Relaxed structures from a DFT study of these cases:
- an O vacancy near the interface of amorphous SiO2 on amorphous InGaZnO4
- an O vacancy with added H near the interface of amorphous SiO2 on amorphous InGaZnO4

They can include metastable forms and reference structures, such as a clean host or a free molecule. Learned potentials proposed many of the starting structures, and made any amorphous part.

A periodic cell (Ga20HIn20O149Si35Zn20, charge +1), relaxed in r2SCAN:
245
Lattice="11 0 0 0 11 0 0 0 26.3236" pbc="T T T"
O 6.363 4.377 0.012
O 4.257 2.701 0.087
Si 9.229 9.971 0.137
O 7.548 9.826 0.155
O 6.787 1.794 0.252
O 1.3 7.731 0.447
O 9.679 0.446 0.453
O 2.51 0.666 0.477
In 4.824 5.833 0.501
Zn 8.853 2.083 0.599
Ga 6.281 0.101 0.673
Zn 0.225 5.98 0.668
O 9.259 6.024 1.034
O 6.301 7.347 0.988
H 2.193 2.855 1.1
O 9.766 8.95 1.306
In 8.189 7.532 1.849
Ga 0.627 8.662 1.982
O 8.778 3.234 2.164
O 0.716 4.835 2.251
In 1.85 1.248 2.351
O 5.926 10.731 2.417
O 4.208 5.381 2.478
Zn 4.503 9.365 2.684
Zn 2.517 4.356 2.798
O 2.588 8.497 2.779
Ga 10.379 3.689 2.865
O 0.699 10.349 2.951
O 5.82 2.837 3.075
O 10.855 7.485 3.198
O 0.201 2.087 3.265
O 3.397 10.988 3.297
Zn 7.672 2.466 3.489
O 2.94 2.647 3.616
Ga 5.464 4.557 3.637
Zn 3.506 7.006 3.678
O 7.922 8.508 3.67
O 6.912 5.662 3.907
Zn 7.248 10.288 3.853
In 4.925 1.224 4.011
Ga 2.124 9.868 4.084
O 8.414 0.802 4.228
Zn 0.482 5.924 4.152
O 4.954 8.192 4.259
O 2.366 5.694 4.526
In 10.505 0.638 4.61
O 10.11 4.497 4.562
In 9.723 8.206 4.775
Zn 6.651 7.389 4.916
O 5.991 10.862 5.243
Ga 2.466 2.21 5.349
O 1.621 0.578 5.355
O 4.702 4.588 5.355
O 7.151 3.094 5.507
In 8.172 4.939 5.471
O 2.495 9.026 5.65
O 10.518 9.83 5.672
O 4.2 1.906 5.941
O 8.489 6.958 5.897
O 0.122 6.961 6.014
Zn 4.894 9.305 5.968
Ga 3.076 5.011 6.174
O 10.018 1.831 6.309
Zn 10.731 3.634 6.344
In 7.846 1.254 6.373
O 1.749 3.593 6.365
Ga 1.69 7.678 6.604
Ga 5.512 3.498 6.679
O 6.131 7.951 6.929
In 1.911 10.541 7.24
O 9.361 4.766 7.293
O 2.878 6.46 7.25
O 8.107 10.459 7.352
O 6.566 4.909 7.541
Ga 9.915 6.605 7.473
O 6.059 1.835 7.609
Zn 9.972 9.849 7.575
O 4.115 10.146 7.563
Ga 4.439 0.956 7.699
O 3.931 3.987 7.85
Ga 7.459 8.821 7.877
O 2.658 1.331 8.117
O 9.179 8.132 8.241
O 1.462 8.664 8.188
Zn 5.637 6.59 8.346
O 0.23 0.004 8.436
Zn 10.277 1.673 8.384
O 8.409 2.233 8.438
Ga 2.301 3.103 8.407
Ga 7.881 4.042 8.601
O 0.322 6.144 8.708
O 0.463 3.251 8.781
Ga 6.72 1.519 9.41
In 2.224 6.961 9.371
O 4.278 7.619 9.407
O 6.801 9.137 9.584
O 4.94 0.72 9.666
Ga 10.701 4.702 9.66
Zn 4.747 4.112 9.818
In 4.698 9.597 9.758
O 6.538 3.352 9.891
O 8.871 4.951 9.892
Zn 0.831 9.685 10.008
O 3.051 3.058 10.193
O 6.243 6.149 10.378
O 3.412 5.569 10.545
O 2.769 10.147 10.703
O 7.589 0.748 10.819
In 8.295 9.724 10.92
O 10.246 10.425 10.855
In 3.058 1.156 10.962
O 1.322 8.025 11.04
Ga 7.878 5.875 11.208
O 0.458 5.024 11.316
Ga 4.727 6.733 11.284
O 9.713 2.582 11.423
Zn 2.272 4.271 11.502
O 8.943 7.299 11.677
In 7.692 2.657 11.839
Ga 10.526 0.972 11.867
O 4.736 8.537 11.943
O 1.225 1.679 11.96
O 5.646 2.539 12.291
In 0.106 6.953 12.364
Zn 10.492 3.924 12.64
O 7.588 4.66 12.565
In 2.663 8.975 12.687
O 7.577 9.527 12.853
O 3.546 1.127 13.022
O 4.543 5.744 13.017
O 2.177 6.912 13.322
O 9.878 0.109 13.43
O 2.425 4.204 13.425
Si 5.059 1.55 13.474
Zn 8.501 7.924 13.544
Ga 5.741 9.214 13.457
O 5.896 0.16 13.585
O 10.39 8.454 13.699
O 1.343 10.229 13.689
O 10.347 5.562 13.769
Si 3.089 5.663 13.841
Zn 7.864 0.216 13.914
In 5.918 4.232 13.871
In 1.866 2.078 14.001
O 8.169 2.147 14.03
O 10.809 2.728 14.116
Si 10.824 9.952 14.136
O 6.589 7.72 14.284
O 4.065 9.235 14.422
O 5.052 2.536 14.725
Si 9.43 2.617 14.976
Si 9.761 5.521 15.282
O 3.384 5.71 15.425
O 8.623 6.709 15.373
O 9.057 4.092 15.534
O 6.349 5.304 15.496
Si 6.962 6.75 15.547
O 10.436 10.122 15.717
O 1.973 2.041 15.991
Si 4.046 9.711 15.995
O 9.724 1.647 16.23
O 5.412 10.557 16.198
O 7.923 10.848 16.287
O 10.898 5.74 16.396
O 2.763 10.584 16.386
Si 9.526 0.098 16.629
O 4.407 3.766 16.892
Si 3.582 5.127 16.933
O 6.587 7.465 16.934
O 4.141 8.47 17.005
Si 6.536 0.215 17.129
Si 2.442 1.013 17.116
O 6.294 1.804 17.285
O 2.113 4.854 17.566
Si 4.955 2.583 17.818
Si 0.618 5.419 17.802
Si 5.204 7.533 17.782
O 3.774 1.48 17.934
O 4.422 6.131 17.893
O 1.299 0.785 18.243
O 9.84 10.861 18.18
O 0.732 6.822 18.592
O 6.609 10.554 18.598
O 10.753 4.393 18.716
Si 10.973 0.569 19.119
O 5.353 3.255 19.235
O 5.722 8.136 19.195
O 10.339 1.965 19.623
O 2.746 8.174 19.644
Si 5.96 9.647 19.763
Si 10.613 3.487 20.048
Si 1.486 7.198 19.955
O 4.465 10.145 20.184
O 0.256 10.639 20.394
Si 4.98 3.899 20.652
O 5.144 5.514 20.744
O 2.035 5.887 20.723
Si 3.503 9.009 20.819
O 0.476 8.043 20.895
O 0.932 3.539 20.966
O 3.441 3.601 21.002
O 9.407 4.007 21.029
O 6.863 9.686 21.094
Si 2.152 4.448 21.456
Si 0.76 9.543 21.455
O 5.946 3.224 21.742
O 4.398 7.957 21.664
O 2.357 9.701 21.728
Si 5.193 6.589 21.953
O 6.778 6.826 22.206
Si 9.2 3.793 22.617
Si 6.877 10.231 22.633
O 6.282 0.743 22.663
O 10.975 9.695 22.845
Si 6.564 2.304 22.886
O 8.157 2.606 22.936
O 9.113 7.786 23.014
O 8.444 10.352 23.049
O 2.241 4.724 23.06
O 8.576 5.166 23.327
O 4.537 6.001 23.325
Si 7.955 6.703 23.274
O 10.596 3.482 23.361
Si 9.566 9.283 23.478
O 6.1 9.275 23.66
Si 3.1 5.678 24.058
O 5.911 2.781 24.291
O 2.282 7.081 24.309
O 3.236 1.19 24.669
O 7.406 6.803 24.818
Si 0.008 3.734 24.918
O 9.736 9.309 25.081
O 2.473 9.558 25.19
O 1.291 2.796 25.318
O 0.205 5.276 25.256
O 3.443 5.028 25.494
In 6.032 8.439 25.491
Si 2.482 7.988 25.627
Si 3.329 10.853 25.57
O 9.556 3.388 25.7
In 8.332 5.109 25.789
Si 2.696 2.218 25.946
Si 5.774 2.908 25.877
O 4.826 10.406 26.079
O 4.007 7.722 26.188

A periodic cell (Ga20HIn20O149Si35Zn20, charge +3), relaxed in r2SCAN:
245
Lattice="11 0 0 0 11 0 0 0 26.3236" pbc="T T T"
O 4.148 2.771 0.018
O 6.349 4.443 0.034
O 4.237 7.563 0.015
O 4.67 10.571 -0.003
H 1.118 0.31 0.092
O 7.635 10.005 0.096
Si 9.327 9.979 0.088
O 9.926 0.439 0.309
O 6.736 1.855 0.39
O 2.014 0.216 0.489
O 1.442 7.62 0.545
Ga 6.273 0.133 0.739
Zn 8.909 1.975 0.667
Zn 0.32 5.901 0.687
In 5.307 6.013 0.95
O 9.358 5.913 1.094
O 6.66 7.541 1.089
O 9.878 8.982 1.275
In 8.55 7.489 2.048
Ga 0.714 8.578 2.075
O 8.818 3.15 2.186
O 0.812 4.707 2.207
In 1.847 1.073 2.439
O 6.038 10.705 2.479
O 4.291 5.339 2.591
Zn 4.644 9.327 2.787
Ga 10.426 3.634 2.872
O 2.537 8.403 2.887
Zn 2.561 4.365 2.966
O 5.854 2.785 3.107
O 0.707 10.257 3.059
O 0.191 1.982 3.202
O 10.724 7.412 3.197
O 3.45 10.891 3.244
Zn 7.718 2.412 3.543
O 2.931 2.558 3.538
Ga 5.544 4.474 3.76
Zn 3.513 6.98 3.822
O 8.019 8.495 3.785
O 6.978 5.615 3.927
In 4.982 1.145 4.022
Zn 7.304 10.246 3.979
Zn 0.463 5.901 4.229
O 5.017 8.091 4.247
Ga 2.176 9.816 4.167
O 8.462 0.765 4.318
O 10.162 4.433 4.562
O 2.364 5.641 4.564
In 10.555 0.601 4.688
In 9.783 8.231 4.929
Zn 6.72 7.339 4.976
O 1.722 0.525 5.324
O 5.924 10.732 5.251
Ga 2.543 2.171 5.365
O 4.729 4.57 5.414
O 7.191 3.058 5.522
In 8.234 4.887 5.519
O 2.625 8.955 5.7
O 10.721 9.798 5.776
O 4.285 1.901 5.91
O 8.549 6.901 5.949
O 0.176 6.928 6.038
Zn 4.88 9.212 6.037
O 1.794 3.557 6.323
Ga 3.106 4.965 6.253
O 10.105 1.801 6.361
Zn 10.805 3.602 6.43
In 7.949 1.272 6.472
Ga 5.547 3.456 6.732
Ga 1.73 7.654 6.665
O 6.164 7.893 6.94
O 8.195 10.351 7.184
O 9.418 4.722 7.319
O 2.921 6.434 7.285
In 1.936 10.507 7.277
Ga 9.946 6.566 7.522
O 6.102 1.778 7.636
O 6.619 4.859 7.557
O 4.13 10.107 7.622
Ga 4.48 0.907 7.722
Zn 10.033 9.817 7.678
O 3.955 3.953 7.875
Ga 7.491 8.798 7.877
O 2.694 1.336 8.008
O 1.474 8.643 8.219
O 9.208 8.102 8.268
Zn 5.675 6.561 8.396
O 0.287 -0.001 8.495
Zn 10.325 1.653 8.495
O 8.453 2.193 8.47
Ga 2.351 3.061 8.468
Ga 7.906 4.001 8.653
O 0.366 6.119 8.719
O 0.509 3.248 8.767
In 2.255 6.937 9.42
O 4.3 7.596 9.434
Ga 6.701 1.479 9.48
O 6.83 9.174 9.559
O 4.929 0.705 9.691
Ga 10.736 4.683 9.678
In 4.718 9.57 9.816
O 6.56 3.317 9.912
Zn 4.779 4.084 9.894
O 8.905 4.943 9.903
Zn 0.868 9.676 10.082
O 3.084 3.003 10.228
O 6.261 6.121 10.383
O 3.446 5.525 10.562
O 2.791 10.127 10.747
O 7.599 0.702 10.853
O 10.253 10.404 10.861
In 8.316 9.659 10.967
In 3.089 1.126 11.064
O 1.345 7.996 11.062
Ga 7.898 5.857 11.228
O 0.501 4.998 11.319
Ga 4.751 6.706 11.315
O 9.723 2.542 11.399
Zn 2.304 4.236 11.534
O 8.926 7.32 11.66
Ga 10.539 0.94 11.894
In 7.705 2.606 11.894
O 1.234 1.666 11.991
O 4.761 8.515 11.958
O 5.639 2.499 12.304
In 0.117 6.931 12.375
Zn 10.508 3.876 12.613
O 7.575 4.63 12.561
In 2.681 8.938 12.736
O 7.583 9.499 12.892
O 4.553 5.723 13.028
O 3.551 1.113 13.108
O 2.18 6.88 13.345
O 9.884 0.076 13.443
Si 5.077 1.534 13.523
O 2.439 4.179 13.452
Ga 5.752 9.196 13.488
O 5.907 0.14 13.62
Zn 8.501 7.891 13.572
O 10.238 5.528 13.671
O 10.395 8.42 13.703
O 1.346 10.198 13.691
In 5.933 4.226 13.899
Si 3.104 5.64 13.866
Zn 7.872 0.173 13.969
In 1.862 2.075 14.049
O 8.18 2.109 14.033
O 10.809 2.716 14.119
Si 10.831 9.916 14.145
O 6.572 7.692 14.307
O 4.072 9.224 14.435
O 5.098 2.532 14.763
Si 9.434 2.592 14.982
Si 9.727 5.488 15.213
O 3.426 5.685 15.44
O 8.614 6.689 15.368
O 9.035 4.066 15.522
O 6.347 5.283 15.535
Si 6.955 6.732 15.573
O 10.438 10.083 15.724
O 1.977 2.034 16.034
Si 4.049 9.694 16.011
O 9.736 1.616 16.228
O 10.954 5.705 16.214
O 5.416 10.533 16.233
O 7.926 10.828 16.283
O 2.763 10.563 16.394
Si 9.532 0.066 16.627
O 4.394 3.746 16.964
Si 3.58 5.115 16.958
O 6.601 7.445 16.968
O 4.148 8.436 16.995
Si 6.55 0.196 17.146
Si 2.45 0.986 17.138
O 6.304 1.783 17.305
O 2.082 4.875 17.54
Si 0.6 5.506 17.671
Si 4.96 2.542 17.85
Si 5.207 7.518 17.796
O 4.416 6.121 17.923
O 3.786 1.434 17.959
O 9.842 10.829 18.179
O 1.311 0.752 18.267
O 0.7 7.011 18.284
O 10.655 4.573 18.625
O 6.658 10.544 18.624
Si 10.946 0.607 19.09
O 5.711 8.144 19.212
O 5.362 3.161 19.297
O 10.285 2.043 19.442
O 2.743 8.337 19.486
Si 1.465 7.353 19.651
Si 5.981 9.65 19.777
Si 10.562 3.558 19.881
O 2.043 5.943 20.186
O 4.501 10.183 20.214
O 0.194 10.77 20.446
O 0.942 3.582 20.706
Si 4.996 3.907 20.656
O 5.276 5.51 20.659
O 0.469 8.114 20.686
Si 3.492 9.042 20.745
O 3.431 3.764 21.014
O 9.435 4.006 20.994
Si 2.079 4.625 21.094
O 6.85 9.653 21.143
Si 0.738 9.571 21.368
O 4.329 7.913 21.581
O 2.334 9.701 21.67
O 5.854 3.235 21.845
Si 5.2 6.587 21.857
O 6.751 6.854 22.254
Si 9.243 3.748 22.569
O 1.899 5.233 22.593
O 6.286 0.741 22.697
Si 6.869 10.226 22.664
O 10.985 9.62 22.793
Si 6.569 2.303 22.917
O 8.163 2.595 22.891
O 9.129 7.738 22.969
O 8.438 10.305 23.085
O 4.491 5.914 23.174
Si 7.983 6.65 23.236
O 8.618 5.124 23.293
O 10.631 3.391 23.357
Si 9.581 9.23 23.439
Si 3.032 5.458 23.693
O 6.058 9.322 23.742
O 3.285 3.979 24.334
O 5.974 2.733 24.38
O 3.109 1.099 24.68
O 2.485 6.58 24.733
O 7.493 6.749 24.816
Si 10.948 3.643 24.936
O 9.757 9.225 25.053
Si 2.922 2.67 25.176
O 2.685 9.32 25.174
O 0.005 5.212 25.269
O 1.303 2.828 25.512
In 6.317 8.434 25.512
Si 3.225 10.779 25.636
O 9.512 3.237 25.674
In 8.517 5.106 25.749
Si 2.689 7.783 25.782
Si 5.769 2.949 25.95

A periodic cell (Ga20HIn20O149Si35Zn20, charge +3), relaxed in r2SCAN:
245
Lattice="11 0 0 0 11 0 0 0 26.3236" pbc="T T T"
O 4.16 2.763 0.071
O 6.319 4.443 0.069
O 7.662 9.962 0.131
Si 9.345 10.068 0.059
O 9.797 0.567 0.253
O 6.747 1.861 0.418
O 1.46 7.609 0.514
O 2.434 0.079 0.694
Ga 6.311 0.112 0.73
Zn 8.889 2.091 0.708
Zn 0.281 5.986 0.825
O 9.352 6.064 0.906
In 5.298 6.045 1.024
O 6.659 7.544 1.044
O 9.957 9.09 1.241
In 8.565 7.63 1.924
Ga 0.766 8.66 2.038
O 8.791 3.276 2.201
O 0.791 4.705 2.198
In 1.862 1.065 2.327
O 5.955 10.705 2.458
O 4.257 5.365 2.624
Zn 4.51 9.379 2.784
Ga 10.437 3.614 2.898
O 2.577 8.462 2.872
Zn 2.542 4.384 2.984
O 0.19 1.961 3.142
O 5.819 2.802 3.091
O 10.758 7.421 3.112
O 0.7 10.278 3.078
O 3.434 10.939 3.422
Zn 7.689 2.456 3.52
O 2.882 2.574 3.52
O 8.016 8.518 3.709
Ga 5.503 4.474 3.782
O 6.93 5.616 3.923
Zn 3.495 7.041 3.898
Zn 7.29 10.267 3.897
In 4.99 1.173 4.062
O 8.445 0.795 4.228
Zn 0.445 5.919 4.227
Ga 2.128 9.874 4.223
O 5.012 8.162 4.277
O 10.166 4.44 4.567
O 2.343 5.671 4.571
In 10.524 0.619 4.652
Zn 6.714 7.357 4.94
In 9.774 8.217 4.853
Ga 2.496 2.164 5.32
O 6.041 10.817 5.289
O 1.641 0.538 5.392
O 4.681 4.561 5.426
O 7.147 3.072 5.501
In 8.213 4.889 5.494
O 2.564 8.945 5.707
O 10.61 9.811 5.737
O 4.218 1.889 5.927
O 8.525 6.91 5.883
O 0.145 6.942 6.019
Zn 4.938 9.269 6.032
O 10.023 1.809 6.324
O 1.761 3.542 6.315
Ga 3.06 4.955 6.266
In 7.863 1.24 6.409
Zn 10.771 3.59 6.446
Ga 1.692 7.653 6.68
Ga 5.511 3.477 6.75
O 6.166 7.91 6.94
O 9.379 4.738 7.301
O 2.88 6.429 7.293
O 8.148 10.416 7.321
In 1.93 10.512 7.307
Ga 9.921 6.57 7.5
O 6.062 1.812 7.626
O 6.583 4.877 7.559
Zn 10.002 9.828 7.644
O 4.127 10.121 7.592
Ga 4.454 0.924 7.74
O 3.914 3.956 7.882
Ga 7.474 8.806 7.899
O 2.677 1.313 8.111
O 9.191 8.102 8.237
O 1.45 8.646 8.233
O 8.41 2.206 8.448
Zn 5.659 6.575 8.394
O 0.25 0.003 8.48
Zn 10.267 1.641 8.453
Ga 2.316 3.058 8.473
Ga 7.877 4.011 8.643
O 0.468 3.246 8.742
O 0.342 6.119 8.701
In 2.236 6.932 9.422
O 4.28 7.598 9.425
Ga 6.718 1.481 9.452
O 6.812 9.12 9.594
O 4.944 0.692 9.687
Ga 10.71 4.686 9.666
In 4.712 9.567 9.818
O 6.541 3.317 9.909
Zn 4.759 4.083 9.903
O 8.881 4.949 9.892
Zn 0.842 9.667 10.071
O 3.06 3.017 10.234
O 6.24 6.114 10.388
O 3.425 5.533 10.569
O 2.774 10.121 10.729
O 7.594 0.704 10.843
O 10.239 10.397 10.862
In 3.06 1.123 11.028
In 8.302 9.665 10.966
O 1.329 7.993 11.064
Ga 7.88 5.857 11.226
O 0.477 5.001 11.307
Ga 4.734 6.704 11.319
O 9.704 2.546 11.393
Zn 2.28 4.242 11.536
O 8.919 7.311 11.665
Ga 10.518 0.942 11.88
In 7.686 2.611 11.878
O 1.214 1.663 11.974
O 4.741 8.513 11.955
O 5.625 2.515 12.304
In 0.101 6.93 12.374
Zn 10.488 3.878 12.606
O 7.57 4.63 12.563
In 2.663 8.937 12.725
O 7.57 9.496 12.891
O 4.537 5.72 13.032
O 3.533 1.112 13.076
O 2.165 6.88 13.347
O 9.871 0.079 13.437
Si 5.053 1.533 13.506
O 2.418 4.179 13.452
Ga 5.736 9.195 13.48
O 5.887 0.14 13.59
Zn 8.49 7.891 13.569
O 10.248 5.524 13.684
O 10.384 8.423 13.703
O 1.336 10.204 13.683
In 5.917 4.214 13.891
Si 3.086 5.636 13.865
Zn 7.855 0.175 13.952
In 1.845 2.066 14.027
O 8.16 2.108 14.025
O 10.793 2.714 14.11
Si 10.821 9.921 14.137
O 6.556 7.689 14.301
O 4.053 9.216 14.428
O 5.064 2.521 14.756
Si 9.416 2.591 14.97
Si 9.716 5.482 15.216
O 3.405 5.675 15.443
O 8.603 6.683 15.359
O 9.016 4.063 15.514
O 6.333 5.274 15.524
Si 6.943 6.723 15.56
O 10.442 10.092 15.72
O 1.974 2.03 16.012
Si 4.037 9.695 15.999
O 9.723 1.623 16.224
O 10.927 5.686 16.242
O 5.402 10.547 16.192
O 7.923 10.826 16.251
O 2.747 10.555 16.395
Si 9.525 0.072 16.614
O 4.402 3.748 16.977
Si 3.57 5.106 16.956
O 6.595 7.43 16.959
O 4.157 8.451 16.999
Si 6.543 0.195 17.104
Si 2.437 0.986 17.123
O 6.301 1.78 17.282
O 2.076 4.843 17.545
Si 0.595 5.476 17.685
Si 4.958 2.527 17.841
Si 5.205 7.513 17.789
O 3.777 1.428 17.945
O 4.395 6.127 17.918
O 9.825 10.84 18.171
O 1.292 0.776 18.253
O 0.718 6.976 18.303
O 6.65 10.526 18.57
O 10.661 4.548 18.661
Si 10.938 0.598 19.088
O 5.726 8.126 19.207
O 5.37 3.112 19.304
O 10.274 2.024 19.494
O 2.775 8.293 19.486
Si 1.495 7.316 19.661
Si 6.003 9.642 19.743
Si 10.559 3.54 19.919
O 2.064 5.906 20.214
O 4.527 10.162 20.205
O 0.21 10.73 20.42
O 5.257 5.473 20.635
Si 5.006 3.866 20.656
O 0.504 8.079 20.697
Si 3.524 9.017 20.736
O 0.937 3.559 20.753
O 3.442 3.708 21.028
O 9.44 4.012 21.04
Si 2.1 4.582 21.108
O 6.913 9.693 21.075
Si 0.771 9.549 21.354
O 4.354 7.886 21.58
O 2.366 9.687 21.648
Si 5.241 6.565 21.82
O 5.877 3.228 21.858
O 6.809 6.803 22.155
Si 9.237 3.784 22.615
O 1.953 5.178 22.625
Si 6.939 10.234 22.607
O 6.324 0.739 22.712
O 0.034 9.594 22.784
Si 6.575 2.302 22.949
O 8.166 2.638 22.973
O 9.129 7.769 23.009
O 8.514 10.367 22.999
O 4.568 5.889 23.169
Si 7.964 6.696 23.241
O 10.637 3.42 23.4
O 8.654 5.171 23.358
Si 9.611 9.274 23.426
O 6.201 9.23 23.625
Si 3.129 5.412 23.688
O 5.973 2.736 24.41
O 3.329 3.955 24.383
O 3.175 1.068 24.727
H 0.88 5.775 24.694
O 2.474 6.562 24.675
O 7.375 6.778 24.779
Si 0.012 3.616 24.957
O 9.784 9.307 25.032
O 2.752 9.296 25.146
Si 2.963 2.616 25.211
O 0.274 5.244 25.245
O 1.336 2.814 25.525
In 6.198 8.521 25.498
Si 2.703 7.783 25.749
Si 3.304 10.741 25.718
O 9.621 3.466 25.798
In 8.297 5.14 25.767
Si 5.76 2.934 25.985
O 4.901 10.416 26.072
O 4.236 7.496 26.287

A periodic cell (Ga20HIn20O149Si35Zn20, charge +3), relaxed in r2SCAN:
245
Lattice="11 0 0 0 11 0 0 0 26.3236" pbc="T T T"
O 4.12 2.798 0.027
O 6.349 4.453 0.025
Si 9.259 9.919 0.042
O 7.623 10.054 0.07
O 9.768 0.507 0.2
O 6.685 1.868 0.389
O 2.214 0.134 0.62
Zn 8.673 2.156 0.65
O 1.444 7.607 0.563
Ga 6.224 0.133 0.739
Zn 0.311 5.903 0.715
In 5.342 6.029 0.969
O 9.338 5.953 1.063
O 6.638 7.608 1.083
O 9.857 9.057 1.269
In 8.537 7.52 2.029
Ga 0.807 8.594 2.086
O 8.841 3.163 2.241
O 0.829 4.699 2.208
In 1.937 1.055 2.374
O 6.022 10.698 2.477
O 4.319 5.35 2.605
Zn 4.613 9.326 2.81
Ga 10.484 3.587 2.891
O 2.622 8.423 2.897
Zn 2.591 4.371 2.965
O 0.239 1.929 3.15
O 5.878 2.781 3.115
O 0.735 10.234 3.081
O 10.768 7.419 3.158
O 3.492 10.901 3.371
O 2.946 2.565 3.539
Zn 7.737 2.419 3.592
Ga 5.56 4.471 3.77
O 8.042 8.496 3.776
O 6.995 5.61 3.931
Zn 3.555 6.989 3.875
Zn 7.326 10.246 3.951
In 5.024 1.155 4.072
Zn 0.484 5.896 4.213
Ga 2.189 9.838 4.21
O 8.495 0.754 4.294
O 5.056 8.114 4.296
O 10.206 4.411 4.566
O 2.386 5.643 4.566
In 10.584 0.6 4.679
In 9.818 8.22 4.9
Zn 6.752 7.334 4.995
Ga 2.55 2.164 5.345
O 6.026 10.771 5.293
O 1.714 0.526 5.369
O 4.742 4.558 5.422
O 7.21 3.052 5.529
In 8.268 4.874 5.506
O 2.628 8.946 5.718
O 10.699 9.798 5.776
O 4.277 1.891 5.936
O 8.578 6.892 5.923
O 0.195 6.92 6.025
Zn 4.942 9.235 6.053
O 1.811 3.543 6.33
Ga 3.116 4.955 6.261
O 10.098 1.795 6.351
In 7.941 1.24 6.462
Zn 10.823 3.586 6.453
Ga 1.74 7.644 6.674
Ga 5.558 3.463 6.754
O 6.199 7.893 6.961
O 9.429 4.718 7.316
O 2.934 6.426 7.29
O 8.204 10.375 7.286
In 1.964 10.503 7.303
Ga 9.962 6.558 7.509
O 6.111 1.789 7.642
O 6.63 4.862 7.564
O 4.158 10.111 7.62
Ga 4.493 0.913 7.748
Zn 10.052 9.806 7.68
O 3.966 3.952 7.886
Ga 7.513 8.792 7.914
O 2.711 1.318 8.081
O 1.48 8.636 8.226
O 9.229 8.087 8.264
Zn 5.684 6.562 8.407
Zn 10.325 1.639 8.486
O 8.46 2.192 8.47
Ga 2.361 3.06 8.473
O 0.3 10.996 8.5
Ga 7.918 4 8.654
O 0.382 6.109 8.707
O 0.514 3.243 8.76
In 2.262 6.935 9.425
O 4.306 7.598 9.438
Ga 6.736 1.475 9.477
O 6.841 9.136 9.597
O 4.961 0.696 9.702
Ga 10.743 4.681 9.674
In 4.736 9.567 9.832
O 6.577 3.313 9.917
Zn 4.795 4.083 9.914
O 8.912 4.953 9.9
Zn 0.871 9.677 10.084
O 3.094 3.014 10.236
O 6.256 6.107 10.391
O 3.448 5.53 10.57
O 2.798 10.125 10.745
O 7.614 0.7 10.865
O 10.257 10.403 10.862
In 3.084 1.127 11.044
In 8.325 9.656 10.988
O 1.346 7.999 11.063
Ga 7.9 5.859 11.229
O 0.503 5.004 11.315
Ga 4.751 6.706 11.323
O 9.721 2.551 11.393
Zn 2.306 4.241 11.537
O 8.923 7.325 11.664
Ga 10.534 0.947 11.884
In 7.704 2.614 11.892
O 1.231 1.668 11.977
O 4.761 8.515 11.964
O 5.636 2.515 12.304
In 0.116 6.936 12.372
Zn 10.507 3.883 12.605
O 7.577 4.636 12.565
In 2.676 8.944 12.735
O 7.584 9.497 12.91
O 4.549 5.725 13.036
O 3.546 1.119 13.091
O 2.176 6.885 13.344
O 9.88 0.085 13.437
Si 5.07 1.538 13.514
O 2.432 4.184 13.455
Ga 5.747 9.199 13.494
O 5.899 0.144 13.6
Zn 8.499 7.888 13.58
O 10.232 5.534 13.664
O 10.393 8.427 13.699
O 1.342 10.208 13.691
In 5.929 4.224 13.899
Si 3.097 5.644 13.867
Zn 7.864 0.181 13.965
In 1.856 2.072 14.033
O 8.173 2.115 14.029
O 10.805 2.722 14.111
Si 10.825 9.925 14.14
O 6.556 7.691 14.314
O 4.06 9.229 14.434
O 5.09 2.528 14.761
Si 9.429 2.598 14.974
Si 9.721 5.492 15.204
O 3.411 5.695 15.443
O 8.606 6.691 15.362
O 9.03 4.071 15.516
O 6.343 5.278 15.537
Si 6.946 6.729 15.574
O 10.427 10.09 15.719
O 1.972 2.032 16.017
Si 4.037 9.701 16.009
O 9.731 1.624 16.221
O 10.951 5.71 16.202
O 5.397 10.555 16.212
O 7.913 10.841 16.264
O 2.744 10.557 16.405
Si 9.519 0.075 16.616
O 4.38 3.749 16.958
Si 3.566 5.119 16.957
O 6.599 7.435 16.974
O 4.157 8.447 16.996
Si 6.536 0.206 17.127
Si 2.433 0.99 17.13
O 6.292 1.791 17.304
O 2.068 4.872 17.542
Si 0.589 5.515 17.662
Si 4.942 2.544 17.843
Si 5.204 7.517 17.797
O 4.4 6.126 17.921
O 3.77 1.435 17.952
O 9.82 10.844 18.172
O 1.284 0.781 18.256
O 0.701 7.023 18.262
O 10.63 4.598 18.618
O 6.645 10.536 18.593
Si 10.918 0.636 19.078
O 5.708 8.138 19.216
O 5.337 3.16 19.294
O 10.245 2.068 19.43
O 2.745 8.338 19.473
Si 1.458 7.366 19.632
Si 5.984 9.65 19.76
Si 10.522 3.583 19.873
O 2.012 5.953 20.187
O 4.509 10.181 20.211
O 0.171 10.804 20.436
Si 4.95 3.905 20.646
O 5.214 5.51 20.649
O 0.457 8.144 20.649
O 0.894 3.599 20.709
Si 3.485 9.05 20.734
O 3.383 3.753 20.994
O 9.393 4.042 20.984
Si 2.043 4.631 21.089
O 6.879 9.681 21.107
Si 0.731 9.596 21.335
O 4.293 7.915 21.588
O 2.324 9.73 21.635
O 5.805 3.243 21.843
Si 5.152 6.58 21.852
O 6.71 6.841 22.219
Si 9.203 3.792 22.56
O 1.871 5.233 22.591
Si 6.881 10.246 22.63
O 6.279 0.753 22.686
O 10.982 9.623 22.764
Si 6.535 2.319 22.91
O 8.124 2.642 22.889
O 9.079 7.775 22.943
O 8.452 10.363 23.057
O 4.457 5.901 23.176
Si 7.922 6.702 23.23
O 10.591 3.43 23.347
O 8.59 5.175 23.301
Si 9.568 9.258 23.39
Si 3.002 5.431 23.701
O 6.112 9.284 23.67
O 3.233 3.939 24.322
O 5.944 2.737 24.377
O 3.115 1.071 24.723
O 2.451 6.543 24.751
O 7.437 6.814 24.808
Si 10.922 3.659 24.925
O 9.776 9.26 25.012
Si 2.886 2.63 25.184
O 2.696 9.292 25.174
O 10.963 5.225 25.282
O 1.25 2.81 25.499
In 6.145 8.502 25.507
O 9.478 3.251 25.654
In 8.541 5.191 25.678
Si 3.205 10.755 25.727
Si 2.675 7.77 25.773
Si 5.724 2.983 25.937
H 10.672 0.705 26.235
O 4.783 10.443 26.164
O 4.228 7.52 26.314
